Relaxed structures: La7YO12

Hydrostatic pressure was applied to La7YO12. The atoms and the lattice relaxed at each pressure.

La7YO12 (Pm), relaxed in r2SCAN (VASP):
{"group": "Pm", "cell": {"a": 6.256, "b": 3.562, "c": 13.872, "beta": 90.53}, "sites": [["La", "1a", 0.2495, 0, 0.4366], ["La", "1a", 0.2934, 0, 0.6964], ["La", "1a", 0.7469, 0, 0.0588], ["La", "1a", 0.7972, 0, 0.8067], ["La", "1b", 0.254, 0.5, 0.9496], ["La", "1b", 0.7049, 0.5, 0.2997], ["La", "1b", 0.7461, 0.5, 0.558], ["O", "1a", 0.1528, 0, 0.0678], ["O", "1a", 0.3778, 0, 0.2732], ["O", "1a", 0.4601, 0, 0.8887], ["O", "1a", 0.6525, 0, 0.4367], ["O", "1a", 0.8899, 0, 0.2187], ["O", "1a", 0.9489, 0, 0.6194], ["O", "1b", 0.0586, 0.5, 0.3692], ["O", "1b", 0.1135, 0.5, 0.7824], ["O", "1b", 0.3467, 0.5, 0.5578], ["O", "1b", 0.5351, 0.5, 0.1199], ["O", "1b", 0.6093, 0.5, 0.7205], ["O", "1b", 0.8538, 0.5, 0.9426], ["Y", "1b", 0.2089, 0.5, 0.1975]]}

La7YO12 (Pm), at 3 GPa, relaxed in r2SCAN (VASP):
{"group": "Pm", "cell": {"a": 6.203, "b": 3.54, "c": 13.725, "beta": 90.33}, "sites": [["La", "1a", 0.2444, 0, 0.4393], ["La", "1a", 0.3027, 0, 0.6965], ["La", "1a", 0.7439, 0, 0.0579], ["La", "1a", 0.805, 0, 0.806], ["La", "1b", 0.2564, 0.5, 0.9505], ["La", "1b", 0.6956, 0.5, 0.2998], ["La", "1b", 0.7517, 0.5, 0.5554], ["O", "1a", 0.1506, 0, 0.0679], ["O", "1a", 0.3723, 0, 0.2738], ["O", "1a", 0.4645, 0, 0.8885], ["O", "1a", 0.6489, 0, 0.436], ["O", "1a", 0.8884, 0, 0.219], ["O", "1a", 0.9591, 0, 0.6155], ["O", "1b", 0.0487, 0.5, 0.3728], ["O", "1b", 0.117, 0.5, 0.7822], ["O", "1b", 0.351, 0.5, 0.5586], ["O", "1b", 0.5294, 0.5, 0.1194], ["O", "1b", 0.6158, 0.5, 0.7199], ["O", "1b", 0.8548, 0.5, 0.9425], ["Y", "1b", 0.1998, 0.5, 0.1983]]}

La7YO12 (Pm), at 3 GPa, relaxed in PBEsol (VASP):
{"group": "Pm", "cell": {"a": 6.141, "b": 3.522, "c": 13.586, "beta": 90.36}, "sites": [["La", "1a", 0.2448, 0, 0.4395], ["La", "1a", 0.3046, 0, 0.6974], ["La", "1a", 0.7438, 0, 0.0575], ["La", "1a", 0.8071, 0, 0.8054], ["La", "1b", 0.2565, 0.5, 0.9507], ["La", "1b", 0.6936, 0.5, 0.2992], ["La", "1b", 0.7517, 0.5, 0.5555], ["O", "1a", 0.1507, 0, 0.0676], ["O", "1a", 0.373, 0, 0.274], ["O", "1a", 0.4633, 0, 0.8867], ["O", "1a", 0.6493, 0, 0.4363], ["O", "1a", 0.8883, 0, 0.2189], ["O", "1a", 0.9574, 0, 0.6178], ["O", "1b", 0.0505, 0.5, 0.3708], ["O", "1b", 0.1176, 0.5, 0.7826], ["O", "1b", 0.3502, 0.5, 0.5584], ["O", "1b", 0.53, 0.5, 0.1204], ["O", "1b", 0.6159, 0.5, 0.7197], ["O", "1b", 0.8545, 0.5, 0.9425], ["Y", "1b", 0.1972, 0.5, 0.1992]]}

La7YO12 (Pm), at 6 GPa, relaxed in r2SCAN (VASP):
{"group": "Pm", "cell": {"a": 6.156, "b": 3.523, "c": 13.597, "beta": 90.22}, "sites": [["La", "1a", 0.2414, 0, 0.4408], ["La", "1a", 0.3095, 0, 0.6968], ["La", "1a", 0.7419, 0, 0.0572], ["La", "1a", 0.8112, 0, 0.8054], ["La", "1b", 0.2583, 0.5, 0.9511], ["La", "1b", 0.6889, 0.5, 0.2997], ["La", "1b", 0.7551, 0.5, 0.554], ["O", "1a", 0.1492, 0, 0.068], ["O", "1a", 0.369, 0, 0.2741], ["O", "1a", 0.4674, 0, 0.8879], ["O", "1a", 0.6468, 0, 0.4357], ["O", "1a", 0.887, 0, 0.2193], ["O", "1a", 0.9644, 0, 0.6143], ["O", "1b", 0.0428, 0.5, 0.3745], ["O", "1b", 0.1198, 0.5, 0.7822], ["O", "1b", 0.3531, 0.5, 0.559], ["O", "1b", 0.5255, 0.5, 0.1191], ["O", "1b", 0.6199, 0.5, 0.7196], ["O", "1b", 0.8556, 0.5, 0.9423], ["Y", "1b", 0.1931, 0.5, 0.1988]]}

La7YO12 (Pm), at 6 GPa, relaxed in PBEsol (VASP):
{"group": "Pm", "cell": {"a": 6.097, "b": 3.505, "c": 13.459, "beta": 90.23}, "sites": [["La", "1a", 0.2414, 0, 0.4412], ["La", "1a", 0.3116, 0, 0.6975], ["La", "1a", 0.7416, 0, 0.0568], ["La", "1a", 0.8134, 0, 0.8048], ["La", "1b", 0.2585, 0.5, 0.9514], ["La", "1b", 0.6866, 0.5, 0.2992], ["La", "1b", 0.7554, 0.5, 0.5538], ["O", "1a", 0.149, 0, 0.0678], ["O", "1a", 0.3689, 0, 0.2742], ["O", "1a", 0.4669, 0, 0.8866], ["O", "1a", 0.6468, 0, 0.4359], ["O", "1a", 0.8864, 0, 0.2193], ["O", "1a", 0.9639, 0, 0.6158], ["O", "1b", 0.0435, 0.5, 0.3731], ["O", "1b", 0.1209, 0.5, 0.7824], ["O", "1b", 0.3529, 0.5, 0.5589], ["O", "1b", 0.5255, 0.5, 0.1199], ["O", "1b", 0.6207, 0.5, 0.7194], ["O", "1b", 0.8556, 0.5, 0.9423], ["Y", "1b", 0.1904, 0.5, 0.1996]]}

La7YO12 (Pm), at 12 GPa, relaxed in r2SCAN (VASP):
{"group": "Pm", "cell": {"a": 6.07, "b": 3.497, "c": 13.391, "beta": 90.12}, "sites": [["La", "1a", 0.2382, 0, 0.4422], ["La", "1a", 0.3185, 0, 0.6972], ["La", "1a", 0.7389, 0, 0.0564], ["La", "1a", 0.8196, 0, 0.8047], ["La", "1b", 0.2607, 0.5, 0.9518], ["La", "1b", 0.68, 0.5, 0.2996], ["La", "1b", 0.7593, 0.5, 0.5526], ["O", "1a", 0.1475, 0, 0.0682], ["O", "1a", 0.3656, 0, 0.2741], ["O", "1a", 0.4704, 0, 0.8868], ["O", "1a", 0.6455, 0, 0.4358], ["O", "1a", 0.885, 0, 0.2197], ["O", "1a", 0.9694, 0, 0.6144], ["O", "1b", 0.0374, 0.5, 0.3751], ["O", "1b", 0.1238, 0.5, 0.7821], ["O", "1b", 0.3547, 0.5, 0.559], ["O", "1b", 0.5208, 0.5, 0.1192], ["O", "1b", 0.6244, 0.5, 0.7193], ["O", "1b", 0.856, 0.5, 0.9423], ["Y", "1b", 0.184, 0.5, 0.1995]]}

La7YO12 (Pm), at 12 GPa, relaxed in PBEsol (VASP):
{"group": "Pm", "cell": {"a": 6.01, "b": 3.481, "c": 13.257, "beta": 90.1}, "sites": [["La", "1a", 0.238, 0, 0.4426], ["La", "1a", 0.3207, 0, 0.6977], ["La", "1a", 0.7386, 0, 0.056], ["La", "1a", 0.8218, 0, 0.8042], ["La", "1b", 0.2611, 0.5, 0.9521], ["La", "1b", 0.6777, 0.5, 0.2993], ["La", "1b", 0.7598, 0.5, 0.5523], ["O", "1a", 0.1474, 0, 0.0681], ["O", "1a", 0.3652, 0, 0.2741], ["O", "1a", 0.4703, 0, 0.8857], ["O", "1a", 0.6452, 0, 0.436], ["O", "1a", 0.884, 0, 0.2199], ["O", "1a", 0.9693, 0, 0.6156], ["O", "1b", 0.0374, 0.5, 0.3741], ["O", "1b", 0.1251, 0.5, 0.7822], ["O", "1b", 0.3548, 0.5, 0.5589], ["O", "1b", 0.5204, 0.5, 0.1198], ["O", "1b", 0.6257, 0.5, 0.7192], ["O", "1b", 0.8561, 0.5, 0.9423], ["Y", "1b", 0.1815, 0.5, 0.2]]}
